Relaxed structures from a DFT study of S on Si's site at the quadruple Shockley stacking fault (4,4) on (0001) in SiC (P63mc); 4H polytype

They can include metastable forms, forms that only their symmetry keeps from distorting, and reference structures, such as a clean host or a free molecule. Many lattices were held, and may come from another functional. Learned potentials proposed many of the starting structures, and made any amorphous part.

A periodic cell with the fault and a point defect at one site (144 C, 1 S and 143 Si atoms), relaxed in r2SCAN:
288
Lattice="9.2277 -5.3276 0 0 10.6552 0 0 0 30.1986" pbc="T T T"
Si 4.618 -2.667 0.006
Si 7.694 -2.666 0.005
Si 0.004 -0.003 0.005
Si 3.08 -0.003 0.005
Si 6.156 -0.002 0.005
Si 1.541 2.661 0.005
Si 4.617 2.661 0.005
Si 7.694 2.662 0.005
Si 0.004 5.325 0.005
Si 3.08 5.324 0.005
Si 6.156 5.325 0.005
Si 1.542 7.989 0.005
C 4.616 -2.666 1.898
C 7.692 -2.665 1.897
C 0.002 -0.002 1.897
C 3.078 -0.002 1.897
C 6.154 -0.001 1.897
C 1.54 2.662 1.897
C 4.616 2.662 1.897
C 7.692 2.662 1.897
C 0.002 5.326 1.897
C 3.078 5.326 1.897
C 6.154 5.326 1.897
C 1.54 7.99 1.897
Si 6.154 -3.553 2.523
Si 1.54 -0.889 2.523
Si 4.616 -0.889 2.523
Si 7.692 -0.889 2.523
Si 0.002 1.774 2.523
Si 3.078 1.774 2.523
Si 6.154 1.774 2.523
Si 1.54 4.438 2.523
Si 4.616 4.438 2.523
Si 7.692 4.438 2.523
Si 0.002 7.102 2.523
Si 3.078 7.102 2.523
C 6.152 -3.553 4.409
C 1.538 -0.889 4.409
C 4.614 -0.889 4.409
C 7.69 -0.889 4.409
C 0.001 1.775 4.409
C 3.076 1.775 4.409
C 6.152 1.775 4.409
C 1.538 4.439 4.409
C 4.614 4.439 4.408
C 7.69 4.439 4.409
C 0 7.103 4.409
C 3.076 7.103 4.409
Si 7.69 -4.44 5.041
Si 3.076 -1.777 5.041
Si 6.152 -1.776 5.041
Si 1.538 0.887 5.041
Si 4.614 0.887 5.041
Si 7.69 0.887 5.041
Si 0 3.551 5.041
Si 3.076 3.551 5.041
Si 6.152 3.551 5.041
Si 1.538 6.215 5.041
Si 4.614 6.215 5.041
Si 0 8.879 5.041
C 7.689 -4.44 6.933
C 3.075 -1.776 6.934
C 6.151 -1.776 6.933
C 9.226 -1.776 6.933
C 1.537 0.888 6.933
C 4.613 0.888 6.933
C 7.689 0.888 6.933
C 3.075 3.552 6.933
C 6.151 3.552 6.933
C 9.227 3.552 6.933
C 1.537 6.215 6.933
C 4.613 6.216 6.933
Si 6.15 -3.551 7.559
Si 9.226 -3.552 7.559
Si 1.537 -0.888 7.559
Si 4.612 -0.888 7.559
Si 7.688 -0.887 7.559
Si 3.074 1.776 7.559
Si 6.15 1.776 7.559
Si 9.226 1.776 7.559
Si 1.536 4.44 7.559
Si 4.612 4.44 7.559
Si 7.688 4.44 7.559
Si 3.074 7.104 7.559
C 6.149 -3.55 9.445
C 9.225 -3.551 9.446
C 1.535 -0.887 9.446
C 4.611 -0.886 9.446
C 7.687 -0.886 9.446
C 3.073 1.777 9.446
C 6.149 1.778 9.446
C 9.225 1.777 9.446
C 1.534 4.441 9.446
C 4.61 4.441 9.446
C 7.687 4.441 9.446
C 3.073 7.104 9.446
Si 9.224 -5.326 10.073
Si 4.61 -2.662 10.073
Si 7.686 -2.662 10.073
Si 3.073 0.001 10.074
Si 6.149 0.002 10.074
Si 9.224 0.001 10.074
Si 1.535 2.665 10.074
Si 4.61 2.665 10.074
Si 7.687 2.666 10.074
Si 3.072 5.328 10.074
Si 6.148 5.329 10.073
Si 1.535 7.993 10.074
C 9.222 -5.325 11.961
C 4.608 -2.661 11.96
C 7.684 -2.66 11.959
C 3.07 0.003 11.962
C 6.146 0.005 11.961
C 9.222 0.003 11.961
C 1.532 2.666 11.962
C 4.608 2.667 11.961
C 7.685 2.667 11.962
C 3.069 5.329 11.961
C 6.146 5.33 11.959
C 1.532 7.994 11.962
Si 7.683 -4.436 12.586
Si 3.07 -1.773 12.588
Si 6.146 -1.771 12.586
Si 9.221 -1.773 12.588
Si 1.532 0.891 12.588
Si 4.608 0.892 12.589
Si 7.684 0.892 12.589
Si 3.07 3.554 12.589
Si 6.146 3.555 12.588
Si 9.222 3.555 12.588
Si 1.531 6.218 12.589
Si 4.607 6.217 12.586
C 7.678 -4.433 14.47
C 3.068 -1.772 14.475
C 6.144 -1.768 14.469
C 9.219 -1.772 14.474
C 1.527 0.892 14.477
C 4.605 0.894 14.477
C 7.683 0.894 14.478
C 3.067 3.554 14.478
C 6.144 3.557 14.475
C 9.218 3.558 14.477
C 1.528 6.22 14.477
C 4.603 6.218 14.469
Si 6.137 -3.544 15.102
Si 9.212 -3.547 15.107
Si 1.53 -0.884 15.103
Si 4.607 -0.882 15.105
Si 7.681 -0.883 15.107
Si 3.065 1.778 15.11
Si 6.143 1.782 15.108
Si 9.22 1.784 15.11
Si 1.528 4.443 15.108
Si 4.605 4.444 15.107
Si 7.678 4.451 15.107
Si 3.068 7.106 15.105
C 6.131 -3.54 16.978
C 9.208 -3.547 16.998
C 1.53 -0.884 17.003
C 4.605 -0.88 16.996
C 7.682 -0.88 17
C 3.061 1.774 17.013
C 6.142 1.782 17
C 9.221 1.789 17.013
C 1.527 4.444 17
C 4.603 4.442 17
C 7.676 4.454 16.998
C 3.065 7.106 16.996
Si 3.077 -1.777 17.622
Si 6.142 -1.773 17.625
Si 9.217 -1.774 17.626
Si 1.506 0.891 17.601
Si 4.609 0.89 17.629
Si 7.681 0.895 17.625
Si 3.065 3.555 17.625
Si 6.144 3.56 17.626
Si 9.209 3.577 17.601
Si 1.534 6.219 17.629
Si 4.606 6.222 17.625
Si 7.662 -4.424 17.658
C 7.597 -4.386 19.475
C 3.092 -1.786 19.504
C 6.147 -1.751 19.511
C 9.214 -1.774 19.511
C 1.582 0.881 19.516
C 4.625 0.894 19.515
C 7.699 0.906 19.512
C 3.065 3.534 19.512
C 6.143 3.562 19.511
C 1.538 6.202 19.514
C 4.589 6.207 19.511
C 0.027 8.844 19.516
Si 4.628 -2.672 20.129
Si 7.674 -2.691 20.117
Si 6.158 0.008 20.137
Si 9.226 0 20.138
Si 1.512 2.685 20.143
Si 4.612 2.665 20.138
Si 7.659 2.675 20.143
Si 3.072 5.318 20.137
Si 6.167 5.355 20.117
Si 3.119 -0.027 20.156
Si 1.583 7.967 20.156
S 0.442 -0.255 20.32
C 4.622 -2.669 22.024
C 7.689 -2.663 22.017
C 3.102 -0.002 22.037
C 6.162 0.001 22.025
C 1.54 2.657 22.022
C 4.618 2.663 22.025
C 7.697 2.666 22.022
C 0.003 5.324 22.025
C 3.08 5.318 22.025
C 6.151 5.327 22.017
C 1.552 7.97 22.037
C 0.033 -0.019 22.058
Si 6.16 -3.557 22.646
Si 9.219 -3.528 22.639
Si 7.694 -0.892 22.646
Si 4.619 4.437 22.646
Si 7.665 4.435 22.639
Si 1.589 -0.918 22.661
Si 4.634 -0.894 22.657
Si 3.088 1.772 22.654
Si 6.154 1.772 22.651
Si 1.542 4.44 22.651
Si 0.009 7.095 22.654
Si 3.091 7.089 22.657
C 6.16 -3.557 24.536
C 1.558 -0.9 24.546
C 4.626 -0.894 24.542
C 7.698 -0.894 24.535
C 0.009 1.761 24.525
C 3.083 1.772 24.538
C 6.16 1.772 24.536
C 1.545 4.434 24.536
C 4.623 4.435 24.535
C 7.707 4.439 24.525
C 0.006 7.099 24.538
C 3.088 7.096 24.542
Si 7.697 -4.444 25.164
Si 3.092 -1.785 25.177
Si 6.162 -1.782 25.171
Si 1.55 0.879 25.166
Si 4.622 0.883 25.169
Si 7.697 0.882 25.168
Si 0.008 3.545 25.164
Si 3.085 3.548 25.168
Si 6.161 3.548 25.164
Si 1.546 6.211 25.169
Si 4.624 6.21 25.171
Si 0.014 8.873 25.166
C 7.697 -4.444 27.057
C 3.085 -1.781 27.067
C 6.159 -1.78 27.063
C 1.544 0.884 27.059
C 4.62 0.885 27.061
C 7.696 0.883 27.061
C 0.006 3.545 27.057
C 3.083 3.548 27.06
C 6.16 3.549 27.057
C 1.544 6.211 27.061
C 4.621 6.211 27.062
C 0.006 8.876 27.059
Si 6.159 -3.556 27.686
Si 1.545 -0.892 27.685
Si 4.622 -0.892 27.688
Si 7.696 -0.893 27.685
Si 0.006 1.771 27.685
Si 3.082 1.772 27.685
Si 6.158 1.773 27.684
Si 1.544 4.435 27.684
Si 4.621 4.436 27.685
Si 7.697 4.436 27.684
Si 0.006 7.1 27.685
Si 3.083 7.098 27.688
C 6.156 -3.555 29.572
C 1.542 -0.891 29.572
C 4.619 -0.89 29.573
C 7.694 -0.891 29.571
C 0.004 1.773 29.571
C 3.08 1.773 29.571
C 6.156 1.774 29.571
C 1.541 4.437 29.571
C 4.618 4.436 29.571
C 7.694 4.437 29.571
C 0.004 7.101 29.571
C 3.08 7.1 29.573

A periodic cell with the fault and a point defect at one site (144 C, 1 S and 143 Si atoms), relaxed in r2SCAN:
288
Lattice="9.2277 -5.3276 0 0 10.6552 0 0 0 30.1986" pbc="T T T"
Si 9.218 -5.315 0.005
Si 7.685 -2.665 0.012
Si 6.153 -0.001 0.008
Si 9.226 0.005 0.012
Si 1.496 2.688 0.043
Si 7.686 2.67 0.01
Si 3.06 5.329 0.005
Si 6.143 5.328 0.004
Si 1.533 7.998 0.004
Si 4.606 7.991 0.01
C 1.389 2.749 1.842
C 9.21 -5.313 1.898
C 7.648 -2.674 1.903
C 3.104 -0.028 1.912
C 6.161 -0.006 1.898
C 9.215 0.04 1.903
C 4.652 2.652 1.912
C 7.695 2.676 1.902
C 3.054 5.334 1.898
C 6.131 5.307 1.899
C 1.544 8.019 1.899
C 4.605 7.979 1.902
Si 1.502 -0.868 2.53
Si 4.654 -0.913 2.544
Si 7.698 -0.894 2.517
Si 0.002 1.81 2.499
Si 6.193 1.753 2.544
Si 1.509 4.42 2.499
Si 7.681 4.444 2.524
Si 4.578 4.46 2.53
Si 0 7.123 2.523
Si 3.067 7.108 2.524
Si 6.135 7.093 2.523
S 3.505 1.527 2.709
C 9.22 -3.55 4.402
C 1.54 -0.883 4.409
C 4.624 -0.907 4.424
C 7.692 -0.891 4.411
C 3.11 1.755 4.447
C 6.172 1.775 4.424
C 1.532 4.443 4.402
C 4.61 4.434 4.409
C 7.688 4.44 4.411
C 0.006 7.11 4.412
C 3.074 7.103 4.411
C 6.148 7.094 4.412
Si 6.162 -1.79 5.048
Si 1.508 0.885 5.029
Si 7.706 0.884 5.048
Si 0.003 3.549 5.036
Si 6.158 3.549 5.046
Si 3.062 3.577 5.029
Si 9.225 3.552 5.044
Si 1.538 6.214 5.038
Si 4.611 6.216 5.044
Si 7.69 6.215 5.038
Si 3.08 8.873 5.046
Si 4.661 0.859 5.061
C 7.695 -4.444 6.933
C 3.08 -1.779 6.937
C 6.159 -1.784 6.94
C 1.55 0.889 6.921
C 4.632 0.876 6.948
C 7.699 0.884 6.94
C 0.003 3.549 6.932
C 3.08 3.539 6.921
C 6.156 3.548 6.937
C 1.543 6.211 6.934
C 4.616 6.21 6.935
C 0.005 8.878 6.935
Si 1.544 -0.891 7.557
Si 4.622 -0.897 7.568
Si 7.696 -0.893 7.563
Si 0.005 1.775 7.555
Si 3.089 1.767 7.558
Si 6.163 1.771 7.567
Si 1.539 4.434 7.555
Si 4.618 4.434 7.557
Si 7.694 4.438 7.561
Si 0.007 7.1 7.562
Si 3.079 7.099 7.561
Si 6.157 7.097 7.562
C 1.541 -0.888 9.444
C 7.694 -0.892 9.448
C 0.005 1.772 9.443
C 3.08 1.772 9.444
C 1.543 4.435 9.443
C 4.615 4.435 9.444
C 7.693 4.436 9.447
C 0.005 7.101 9.448
C 3.079 7.101 9.447
C 6.155 7.099 9.448
C 4.618 -0.894 9.452
C 6.158 1.773 9.452
Si 7.693 -2.668 10.073
Si 0.003 -0.002 10.073
Si 3.08 -0.003 10.074
Si 6.156 -0.004 10.077
Si 1.542 2.66 10.072
Si 4.618 2.66 10.074
Si 7.695 2.661 10.077
Si 0.004 5.325 10.074
Si 3.078 5.325 10.073
Si 6.154 5.323 10.074
Si 1.542 7.99 10.074
Si 4.617 7.987 10.077
C 7.692 -2.667 11.961
C 0.002 -0.002 11.96
C 3.078 -0.002 11.961
C 6.154 -0.002 11.963
C 1.54 2.661 11.96
C 4.616 2.661 11.961
C 7.693 2.662 11.963
C 0.003 5.325 11.961
C 3.078 5.325 11.961
C 6.153 5.325 11.961
C 1.54 7.99 11.961
C 4.616 7.988 11.963
Si 3.078 -1.778 12.588
Si 6.154 -1.778 12.589
Si 1.54 0.886 12.588
Si 4.616 0.886 12.588
Si 7.692 0.886 12.589
Si 0.002 3.549 12.588
Si 3.078 3.55 12.588
Si 6.154 3.549 12.588
Si 1.54 6.214 12.588
Si 4.615 6.213 12.589
Si 7.691 6.213 12.588
Si 0.002 8.878 12.589
C 7.691 -4.441 14.474
C 3.077 -1.777 14.474
C 6.154 -1.777 14.475
C 1.539 0.887 14.474
C 4.615 0.887 14.474
C 7.692 0.887 14.475
C 0.002 3.55 14.474
C 3.077 3.551 14.474
C 6.153 3.55 14.474
C 1.54 6.215 14.474
C 4.615 6.214 14.475
C 0.002 8.878 14.475
Si 6.153 -3.553 15.106
Si 1.539 -0.889 15.107
Si 4.615 -0.889 15.106
Si 7.691 -0.889 15.106
Si 0.001 1.775 15.106
Si 3.077 1.775 15.106
Si 6.153 1.775 15.106
Si 1.539 4.439 15.106
Si 4.615 4.438 15.107
Si 7.691 4.439 15.106
Si 0.001 7.103 15.106
Si 3.077 7.103 15.106
C 6.153 -3.552 16.998
C 1.539 -0.888 16.999
C 4.615 -0.888 16.999
C 7.691 -0.888 16.998
C 0.001 1.776 16.998
C 3.077 1.776 16.998
C 6.153 1.776 16.998
C 1.539 4.439 16.998
C 4.615 4.439 16.999
C 7.691 4.439 16.998
C 0.001 7.103 16.998
C 3.077 7.103 16.998
Si 7.691 -4.44 17.624
Si 3.077 -1.776 17.624
Si 6.153 -1.776 17.624
Si 1.539 0.888 17.624
Si 4.615 0.888 17.624
Si 7.691 0.888 17.624
Si 0.001 3.552 17.624
Si 3.077 3.552 17.624
Si 6.153 3.552 17.624
Si 1.539 6.215 17.624
Si 4.615 6.215 17.624
Si 0.001 8.879 17.624
C 7.69 -4.439 19.51
C 3.076 -1.775 19.511
C 6.152 -1.775 19.511
C 1.538 0.889 19.511
C 4.614 0.889 19.511
C 7.69 0.889 19.51
C 0 3.552 19.51
C 3.076 3.552 19.511
C 6.152 3.552 19.511
C 1.538 6.216 19.511
C 4.614 6.216 19.51
C 0 8.88 19.51
Si 4.614 -2.663 20.138
Si 7.69 -2.663 20.138
Si 0 0.001 20.138
Si 3.076 0.001 20.138
Si 6.152 0.001 20.139
Si 1.538 2.665 20.138
Si 4.614 2.665 20.138
Si 7.69 2.664 20.138
Si 0 5.328 20.138
Si 3.076 5.328 20.138
Si 6.152 5.329 20.138
Si 1.538 7.992 20.138
C 4.613 -2.662 22.025
C 7.689 -2.662 22.025
C -0.001 0.001 22.025
C 3.075 0.002 22.026
C 6.151 0.002 22.026
C 9.227 0.002 22.025
C 1.537 2.665 22.025
C 4.613 2.665 22.025
C 7.688 2.665 22.025
C 3.075 5.329 22.025
C 6.151 5.329 22.025
C 1.537 7.993 22.025
Si 9.227 -3.55 22.652
Si 6.15 -3.55 22.652
Si 1.537 -0.886 22.652
Si 4.613 -0.886 22.653
Si 7.688 -0.886 22.653
Si 3.075 1.778 22.652
Si 6.151 1.777 22.653
Si 9.226 1.778 22.652
Si 1.537 4.441 22.652
Si 4.613 4.441 22.652
Si 7.689 4.441 22.652
Si 3.075 7.105 22.652
C 9.225 -3.55 24.538
C 6.148 -3.549 24.538
C 1.536 -0.886 24.539
C 4.611 -0.885 24.54
C 7.687 -0.886 24.539
C 3.073 1.778 24.539
C 6.149 1.778 24.54
C 9.224 1.779 24.538
C 1.536 4.442 24.538
C 4.611 4.441 24.539
C 7.687 4.441 24.538
C 3.074 7.106 24.538
Si 7.685 -4.438 25.169
Si 3.073 -1.773 25.171
Si 6.149 -1.773 25.172
Si 9.225 -1.774 25.17
Si 1.535 0.891 25.17
Si 4.61 0.891 25.173
Si 7.687 0.89 25.172
Si 3.073 3.554 25.17
Si 6.149 3.554 25.171
Si 9.225 3.555 25.17
Si 1.535 6.219 25.169
Si 4.61 6.217 25.17
C 3.072 -1.772 27.064
C 6.147 -1.773 27.066
C 9.224 -1.773 27.059
C 1.533 0.891 27.062
C 4.607 0.892 27.068
C 7.685 0.891 27.066
C 3.071 3.555 27.062
C 6.147 3.554 27.064
C 9.223 3.556 27.064
C 1.533 6.222 27.057
C 4.608 6.217 27.064
C 7.682 6.217 27.057
Si 9.219 -3.55 27.686
Si 1.534 -0.883 27.686
Si 4.609 -0.885 27.691
Si 7.688 -0.887 27.69
Si 3.066 1.782 27.692
Si 6.147 1.779 27.69
Si 9.224 1.78 27.688
Si 1.532 4.447 27.686
Si 4.608 4.441 27.686
Si 7.685 4.444 27.687
Si 3.069 7.106 27.687
Si 6.146 7.105 27.688
C 9.213 -3.553 29.558
C 1.534 -0.881 29.578
C 4.604 -0.881 29.584
C 7.687 -0.887 29.574
C 3.052 1.789 29.586
C 6.141 1.781 29.583
C 9.221 1.783 29.573
C 4.605 4.439 29.578
C 7.683 4.443 29.574
C 1.532 4.453 29.558
C 3.069 7.108 29.574
C 6.142 7.105 29.573
Si 3.064 0.023 30.186
Si 4.588 2.662 30.186

A periodic cell with the fault and a point defect at one site (144 C, 1 S and 143 Si atoms), relaxed in r2SCAN:
288
Lattice="9.2277 -5.3276 0 0 10.6552 0 0 0 30.1986" pbc="T T T"
Si 4.613 -2.659 0
Si 7.694 -2.666 0
Si 7.686 2.662 0
Si 0.004 5.325 0
Si 6.149 5.325 0
Si 1.539 7.996 0
C 3.076 0.046 1.816
C 1.578 2.64 1.816
C 4.574 2.64 1.816
C 7.712 -2.671 1.896
C 4.608 -2.642 1.896
C 6.157 -0.003 1.893
C 7.668 2.657 1.896
C 0.017 5.311 1.897
C 3.076 5.333 1.893
C 6.135 5.311 1.897
C 9.223 5.324 1.893
C 1.544 8.013 1.896
S 3.076 1.775 2.352
Si 6.152 -3.552 2.535
Si 1.523 -0.87 2.549
Si 4.629 -0.87 2.549
Si 7.699 -0.894 2.538
Si 0.009 1.753 2.549
Si 6.143 1.753 2.549
Si 1.561 4.443 2.549
Si 4.59 4.443 2.549
Si 7.68 4.434 2.538
Si 0 7.103 2.535
Si 3.076 7.114 2.539
C 6.152 -3.552 4.412
C 1.543 -0.875 4.423
C 4.609 -0.875 4.423
C 7.692 -0.89 4.418
C 0.014 1.773 4.423
C 6.138 1.773 4.423
C 1.547 4.428 4.423
C 4.605 4.428 4.423
C 7.687 4.438 4.418
C 0 7.103 4.412
C 3.076 7.105 4.418
C 3.076 1.775 4.895
Si 7.693 -4.439 5.057
Si 3.076 -1.769 5.065
Si 6.149 -1.775 5.057
Si 1.547 0.893 5.136
Si 4.605 0.893 5.136
Si 7.687 0.889 5.057
Si 0.006 3.548 5.065
Si 3.076 3.541 5.136
Si 6.146 3.547 5.065
Si 1.538 6.211 5.057
Si 4.614 6.211 5.057
Si 0.003 8.881 5.057
C 6.157 -1.783 6.946
C 7.698 0.886 6.946
C 9.222 3.545 6.946
C 1.535 6.223 6.946
C 4.616 6.223 6.946
C 7.681 6.213 6.946
C 3.076 -1.769 6.955
C 1.482 0.855 7.015
C 4.669 0.855 7.015
C 0.006 3.547 6.955
C 6.145 3.547 6.955
C 3.076 3.615 7.015
Si 3.076 1.775 7.494
Si 6.151 -3.552 7.573
Si 9.214 -3.56 7.602
Si 4.627 -0.896 7.601
Si 7.692 -0.89 7.575
Si 6.165 1.767 7.601
Si 7.686 4.437 7.575
Si 1.538 4.455 7.601
Si 4.613 4.455 7.601
Si 0 7.103 7.573
Si 3.076 7.106 7.574
Si 1.524 9.759 7.602
C 3.075 1.775 9.438
C 6.151 -3.552 9.462
C 9.218 -3.547 9.479
C 4.613 -0.9 9.479
C 7.686 -0.886 9.461
C 6.161 1.781 9.479
C 1.528 4.444 9.479
C 4.623 4.444 9.479
C 7.693 4.441 9.461
C 0 7.103 9.462
C 3.075 7.099 9.461
C 1.538 9.756 9.479
Si 7.686 -2.661 10.094
Si 0.002 0.001 10.091
Si 3.075 0.007 10.081
Si 6.149 0.001 10.091
Si 9.222 0.001 10.094
Si 1.544 2.66 10.081
Si 4.607 2.66 10.081
Si 7.693 2.667 10.094
Si 3.075 5.325 10.091
Si 6.156 5.328 10.094
Si 1.539 7.986 10.094
Si 4.612 7.986 10.094
C 7.686 -2.662 11.979
C 0 0 11.978
C 3.075 0 11.973
C 6.151 0 11.978
C 9.224 0.001 11.979
C 1.538 2.663 11.973
C 4.613 2.663 11.973
C 7.693 2.665 11.979
C 3.075 5.327 11.978
C 6.155 5.329 11.979
C 1.538 7.987 11.979
C 4.613 7.987 11.979
Si 7.69 -4.439 12.6
Si 3.075 -1.776 12.596
Si 6.149 -1.776 12.6
Si 1.539 0.888 12.596
Si 4.611 0.888 12.596
Si 7.688 0.889 12.6
Si 3.075 3.549 12.596
Si 0 3.551 12.596
Si 6.151 3.551 12.596
Si 1.537 6.213 12.6
Si 4.614 6.213 12.6
Si 0.001 8.879 12.6
C 7.69 -4.439 14.486
C 3.075 -1.776 14.484
C 6.151 -1.776 14.486
C 1.538 0.888 14.484
C 4.613 0.888 14.484
C 7.689 0.888 14.486
C 0 3.551 14.484
C 3.075 3.551 14.484
C 6.151 3.551 14.484
C 1.537 6.214 14.486
C 4.614 6.214 14.486
C 0 8.879 14.486
Si 6.151 -3.552 15.112
Si 1.538 -0.888 15.111
Si 4.613 -0.888 15.111
Si 7.689 -0.888 15.111
Si 0 1.776 15.111
Si 3.075 1.775 15.11
Si 6.151 1.776 15.111
Si 1.538 4.439 15.111
Si 4.613 4.439 15.111
Si 7.689 4.439 15.111
Si 0 7.103 15.112
Si 3.076 7.103 15.111
C 6.152 -3.552 17.004
C 1.538 -0.888 17.004
C 4.613 -0.888 17.004
C 7.69 -0.888 17.003
C 0 1.776 17.004
C 3.076 1.776 17.003
C 6.151 1.776 17.004
C 1.538 4.439 17.004
C 4.614 4.439 17.004
C 7.689 4.439 17.003
C 0 7.103 17.004
C 3.076 7.103 17.004
Si 7.69 -4.44 17.623
Si 3.076 -1.776 17.623
Si 6.151 -1.776 17.623
Si 1.538 0.888 17.623
Si 4.613 0.888 17.623
Si 7.689 0.888 17.623
Si 0 3.552 17.623
Si 3.076 3.551 17.623
Si 6.151 3.552 17.623
Si 1.538 6.215 17.623
Si 4.614 6.215 17.623
Si 0 8.879 17.623
C 7.69 -4.44 19.51
C 3.076 -1.776 19.51
C 6.152 -1.776 19.51
C 1.538 0.888 19.511
C 4.614 0.888 19.51
C 7.69 0.888 19.51
C 0 3.552 19.51
C 3.076 3.551 19.511
C 6.152 3.552 19.51
C 1.538 6.215 19.51
C 4.614 6.215 19.51
C 0 8.879 19.51
Si 4.614 -2.664 20.132
Si 7.69 -2.664 20.132
Si 0 0 20.132
Si 3.076 0 20.132
Si 6.152 0 20.132
Si 1.538 2.664 20.132
Si 4.614 2.664 20.132
Si 7.69 2.664 20.132
Si 0 5.328 20.132
Si 3.076 5.327 20.132
Si 6.152 5.328 20.132
Si 1.538 7.991 20.132
C 4.614 -2.664 22.02
C 7.69 -2.663 22.02
C 0 0 22.02
C 3.076 0 22.02
C 6.152 0 22.02
C 1.538 2.664 22.02
C 4.615 2.664 22.02
C 7.691 2.664 22.02
C 0 5.328 22.02
C 3.076 5.328 22.02
C 6.153 5.328 22.02
C 1.538 7.991 22.02
Si 6.152 -3.551 22.641
Si 1.538 -0.889 22.641
Si 4.614 -0.889 22.641
Si 7.69 -0.887 22.641
Si -0.001 1.777 22.641
Si 3.076 1.776 22.64
Si 6.153 1.777 22.641
Si 1.538 4.441 22.641
Si 4.615 4.441 22.641
Si 7.69 4.44 22.641
Si 0 7.104 22.641
Si 3.076 7.104 22.641
C 6.152 -3.551 24.529
C 9.226 -3.551 24.529
C 4.615 -0.889 24.529
C 7.691 -0.888 24.529
C 3.076 1.776 24.526
C 6.154 1.776 24.529
C 1.537 4.442 24.529
C 4.616 4.442 24.529
C 7.69 4.44 24.529
C 0.001 7.104 24.529
C 3.076 7.104 24.529
C 1.538 9.766 24.529
Si 1.536 0.887 25.15
Si 4.616 0.887 25.15
Si 3.076 3.555 25.15
Si 3.076 -1.776 25.156
Si 6.154 -1.777 25.156
Si 7.693 0.887 25.156
Si 0 3.552 25.156
Si 6.153 3.552 25.156
Si 9.226 3.551 25.156
Si 1.538 6.218 25.156
Si 4.615 6.218 25.156
Si 7.688 6.215 25.156
C 1.535 0.886 27.039
C 4.618 0.886 27.039
C 3.076 3.556 27.039
C 3.076 -1.775 27.05
C 6.157 -1.778 27.05
C 7.694 0.886 27.05
C 9.224 3.55 27.05
C 0.001 3.552 27.05
C 6.152 3.552 27.05
C 1.539 6.221 27.05
C 4.614 6.221 27.05
C 7.686 6.213 27.05
Si 3.076 1.776 27.638
Si 6.152 -3.551 27.678
Si 9.224 -3.556 27.662
Si 4.62 -0.89 27.662
Si 7.692 -0.889 27.676
Si 6.157 1.772 27.662
Si 1.54 4.446 27.662
Si 4.613 4.446 27.662
Si 7.688 4.439 27.676
Si 0.001 7.104 27.678
Si 3.076 7.106 27.676
Si 1.533 9.766 27.662
C 9.222 -3.558 29.548
C 4.622 -0.89 29.548
C 3.076 1.776 29.517
C 6.158 1.77 29.548
C 1.541 4.447 29.548
C 4.612 4.447 29.548
C 1.53 9.765 29.548
C 6.152 -3.552 29.571
C 7.693 -0.89 29.568
C 7.687 4.438 29.567
C 0 7.103 29.571
C 3.076 7.106 29.567
Si 3.076 -0.004 30.123
Si 1.534 2.666 30.123
Si 4.618 2.666 30.123
Si 6.154 -0.001 30.193
Si 3.076 5.33 30.193
Si 9.226 5.326 30.193
